Relaxed point defects in U3ScSb5 (P63/mcm)

Each is one defect in a periodic cell, named by the atoms that it adds and removes. Nearby atoms may have rearranged, and its site needn't be the most stable one. Unless it was free, the lattice is the bulk crystal's, which may come from another functional.

One interstitial H atom (HSb10Sc2U6, net moment 14.9 μB), relaxed in r2SCAN+rVV10 with the lattice free:
19
Lattice="-0.0107 0.0185 -6.2979 -4.681 -8.0444 0.0161 -4.6261 8.0127 -0.0322" pbc="T T T"
Sb -8.037 -2.148 -4.787
U -5.669 -0.055 -4.764
Sb -8.006 2.102 -4.764
U -6.353 4.892 -4.781
U -6.408 -4.969 -4.686
Sb -2.426 -0.019 -4.748
Sb -4.59 -2.692 -3.179
Sc -9.253 -0.042 -3.196
Sb -4.608 2.639 -3.196
U -7.471 -3.129 -1.673
Sb -5.842 -5.95 -1.572
Sb -6.772 -0.035 -1.627
U -3.529 0.002 -1.61
U -7.472 3.068 -1.627
Sb -5.819 5.858 -1.643
H -6.934 -4.058 -0.03
Sb -4.539 -2.675 -0.03
Sc -9.247 -0.052 -0.047
Sb -4.649 2.603 -0.047
